Relaxed surfaces of Mn2FeSi (F-43m)

Miller indices refer to the conventional cell with roughly a = 5.8 Å. A slab's termination, or an adsorbate's site, needn't be the most stable one. Unless it was free, the lattice is the bulk crystal's, which may come from another functional.

A (110) slab with NH3 added as an adsorbate (Fe8H3Mn16NSi8, net moment 10.4 μB), relaxed in RPBE with the first 16 atoms held:
36
Lattice="3.9932 5.6472 0 -3.9932 5.6472 0 0 0 20.2698" pbc="T T F"
Si -1.997 4.158 5.846
Si 1.997 4.158 5.846
Mn 0 5.624 5.833
Mn -1.997 7.078 5.825
Mn 1.997 7.078 5.825
Mn 0 11.271 5.833
Fe 0 2.886 5.901
Fe 0 8.533 5.901
Fe -1.997 5.659 7.836
Fe 1.997 5.659 7.836
Si 0 1.445 7.902
Mn 0 4.214 7.894
Si 0 7.092 7.902
Mn -1.997 8.466 7.889
Mn 1.997 8.466 7.889
Mn 0 9.862 7.894
Fe 0 2.836 9.921
Si -1.997 4.264 9.856
Si 1.996 4.271 9.863
Mn -3.977 5.643 9.891
Mn -0.016 5.643 9.891
Mn -1.997 7.039 9.904
Mn 1.997 7.038 9.865
Fe 0.001 8.483 9.919
Si -0.01 1.354 11.886
Mn 0.028 4.226 11.931
Fe 1.998 5.711 11.852
Si 0.012 7.002 11.884
Mn 1.998 8.437 11.884
Mn -1.996 8.452 11.926
Mn -0.025 9.871 11.931
Fe -1.995 5.66 11.971
N -2.007 5.563 14.124
H -1.818 4.631 14.499
H -2.914 5.869 14.483
H -1.297 6.203 14.486
